Relaxed surfaces of PtRhSbTe3 (P21)

Miller indices refer to the conventional cell with roughly a = 6.5 Å, b = 6.5 Å, c = 6.5 Å, beta = 90.1°. A slab's termination, or an adsorbate's site, needn't be the most stable one. Unless it was free, the lattice is the bulk crystal's, which may come from another functional.

A (001) slab (4 Pt, 4 Rh, 4 Sb and 12 Te atoms), relaxed in RPBE:
24
Lattice="6.613 0 0 0 6.641 0 0 0 25.9973" pbc="T T F"
Te 0.877 4.389 7.141
Te 2.309 0.996 7.189
Pt 6.523 0.083 8.154
Rh 3.125 3.372 8.188
Te 5.649 2.573 8.635
Sb 4.01 5.859 8.759
Sb 2.441 2.346 10.489
Te 0.874 5.693 10.557
Pt 6.59 3.199 11.324
Rh 3.256 6.554 11.328
Te 5.705 0.732 12.138
Te 4.066 4.077 12.171
Te 2.479 0.757 13.826
Te 0.841 4.052 13.859
Rh 3.29 3.234 14.669
Pt 6.569 6.519 14.673
Te 5.672 2.373 15.441
Sb 4.105 5.667 15.509
Sb 2.536 2.538 17.238
Te 0.897 5.893 17.363
Rh 3.421 0.051 17.81
Pt 0.023 3.403 17.844
Te 4.237 4.316 18.808
Te 5.669 1.068 18.856

A (001) slab with OH added as an adsorbate (1 H, 1 O, 4 Pt, 4 Rh, 4 Sb and 12 Te atoms), relaxed in RPBE with the first 12 atoms held:
26
Lattice="6.613 0 0 0 6.641 0 0 0 25.9973" pbc="T T F"
Te 2.309 0.996 5.939
Te 0.877 4.389 5.891
Pt 6.523 0.083 6.904
Rh 3.125 3.372 6.938
Te 5.649 2.573 7.385
Sb 4.01 5.859 7.509
Sb 2.441 2.346 9.239
Te 0.874 5.693 9.307
Pt 6.59 3.199 10.074
Rh 3.256 6.554 10.078
Te 5.705 0.732 10.888
Te 4.066 4.077 10.921
Te 2.482 0.74 12.585
Te 0.847 4.036 12.608
Rh 3.291 3.227 13.426
Pt 6.562 6.495 13.427
Te 5.672 2.341 14.18
Sb 4.091 5.668 14.296
Sb 2.545 2.48 15.968
Te 0.881 5.804 16.071
Pt 0.014 3.309 16.602
Rh 3.409 6.617 16.639
Te 5.769 0.932 17.594
Te 4.23 4.193 17.601
O 2.917 0.727 18.558
H 2.817 6.611 19.163

A (001) slab with OH added as an adsorbate (1 H, 1 O, 4 Pt, 4 Rh, 4 Sb and 12 Te atoms), relaxed in RPBE with the first 12 atoms held:
26
Lattice="6.613 0 0 0 6.641 0 0 0 25.9973" pbc="T T F"
Te 2.309 0.996 5.939
Te 0.877 4.389 5.891
Pt 6.523 0.083 6.904
Rh 3.125 3.372 6.938
Te 5.649 2.573 7.385
Sb 4.01 5.859 7.509
Sb 2.441 2.346 9.239
Te 0.874 5.693 9.307
Pt 6.59 3.199 10.074
Rh 3.256 6.554 10.078
Te 5.705 0.732 10.888
Te 4.066 4.077 10.921
Te 2.485 0.771 12.562
Te 0.817 4.039 12.623
Rh 3.27 3.247 13.418
Pt 6.575 6.533 13.382
Te 5.637 2.365 14.237
Sb 4.112 5.668 14.251
Sb 2.506 2.613 15.993
Te 0.899 5.974 15.983
Rh 3.44 0.144 16.48
Pt 6.608 3.476 16.581
Te 4.239 4.476 17.475
Te 5.638 1.177 17.763
O 4.314 1.886 19.225
H 4.869 2.179 19.972

A (001) slab with OH added as an adsorbate (1 H, 1 O, 4 Pt, 4 Rh, 4 Sb and 12 Te atoms), relaxed in RPBE with the first 12 atoms held:
26
Lattice="6.613 0 0 0 6.641 0 0 0 25.9973" pbc="T T F"
Te 2.309 0.996 5.939
Te 0.877 4.389 5.891
Pt 6.523 0.083 6.904
Rh 3.125 3.372 6.938
Te 5.649 2.573 7.385
Sb 4.01 5.859 7.509
Sb 2.441 2.346 9.239
Te 0.874 5.693 9.307
Pt 6.59 3.199 10.074
Rh 3.256 6.554 10.078
Te 5.705 0.732 10.888
Te 4.066 4.077 10.921
Te 2.464 0.806 12.554
Te 0.882 4.138 12.558
Rh 3.279 3.277 13.433
Pt 6.565 6.578 13.485
Te 5.703 2.49 14.222
Sb 4.069 5.713 14.244
Sb 2.494 2.488 15.906
Te 0.8 5.868 16.021
Rh 3.287 6.632 16.544
Pt 6.553 3.285 16.6
Te 5.521 0.954 17.576
Te 4.031 4.255 17.583
O 0.749 3.815 18.465
H 0.633 3.053 19.06

A (001) slab with O2H added as an adsorbate (1 H, 2 O, 4 Pt, 4 Rh, 4 Sb and 12 Te atoms), relaxed in RPBE with the first 12 atoms held:
27
Lattice="6.613 0 0 0 6.641 0 0 0 25.9973" pbc="T T F"
Te 2.309 0.996 5.939
Te 0.877 4.389 5.891
Pt 6.523 0.083 6.904
Rh 3.125 3.372 6.938
Te 5.649 2.573 7.385
Sb 4.01 5.859 7.509
Sb 2.441 2.346 9.239
Te 0.874 5.693 9.307
Pt 6.59 3.199 10.074
Rh 3.256 6.554 10.078
Te 5.705 0.732 10.888
Te 4.066 4.077 10.921
Te 2.483 0.742 12.587
Te 0.852 4.042 12.6
Rh 3.293 3.232 13.427
Pt 6.559 6.5 13.417
Te 5.673 2.35 14.173
Sb 4.093 5.68 14.305
Sb 2.548 2.487 15.977
Te 0.856 5.787 16.035
Pt 0 3.299 16.603
Rh 3.377 6.633 16.673
Te 5.793 0.926 17.588
Te 4.225 4.189 17.63
O 2.52 0.405 18.554
O 3.429 0.931 19.563
H 3.118 1.857 19.64

A (001) slab with O2H added as an adsorbate (1 H, 2 O, 4 Pt, 4 Rh, 4 Sb and 12 Te atoms), relaxed in RPBE with the first 12 atoms held:
27
Lattice="6.613 0 0 0 6.641 0 0 0 25.9973" pbc="T T F"
Te 2.309 0.996 5.939
Te 0.877 4.389 5.891
Pt 6.523 0.083 6.904
Rh 3.125 3.372 6.938
Te 5.649 2.573 7.385
Sb 4.01 5.859 7.509
Sb 2.441 2.346 9.239
Te 0.874 5.693 9.307
Pt 6.59 3.199 10.074
Rh 3.256 6.554 10.078
Te 5.705 0.732 10.888
Te 4.066 4.077 10.921
Te 2.477 0.774 12.565
Te 0.833 4.049 12.61
Rh 3.279 3.249 13.422
Pt 6.566 6.523 13.401
Te 5.656 2.366 14.207
Sb 4.093 5.683 14.273
Sb 2.521 2.547 15.961
Te 0.891 5.893 15.987
Rh 3.429 0.056 16.553
Pt 0.004 3.399 16.589
Te 4.24 4.347 17.514
Te 5.731 1.061 17.709
O 3.011 0.929 18.934
O 4.252 1.658 19.253
H 3.082 0.165 19.542

A (001) slab with O2H added as an adsorbate (1 H, 2 O, 4 Pt, 4 Rh, 4 Sb and 12 Te atoms), relaxed in RPBE with the first 12 atoms held:
27
Lattice="6.613 0 0 0 6.641 0 0 0 25.9973" pbc="T T F"
Te 2.309 0.996 5.939
Te 0.877 4.389 5.891
Pt 6.523 0.083 6.904
Rh 3.125 3.372 6.938
Te 5.649 2.573 7.385
Sb 4.01 5.859 7.509
Sb 2.441 2.346 9.239
Te 0.874 5.693 9.307
Pt 6.59 3.199 10.074
Rh 3.256 6.554 10.078
Te 5.705 0.732 10.888
Te 4.066 4.077 10.921
Te 2.469 0.802 12.555
Te 0.876 4.123 12.566
Rh 3.28 3.276 13.431
Pt 6.573 6.567 13.473
Te 5.701 2.475 14.232
Sb 4.08 5.709 14.242
Sb 2.508 2.492 15.91
Te 0.81 5.879 16.025
Rh 3.306 0 16.541
Pt 6.575 3.301 16.625
Te 5.54 0.958 17.58
Te 4.055 4.268 17.581
O 0.892 3.866 18.467
O 0.219 3.451 19.682
H 0.74 2.663 19.934
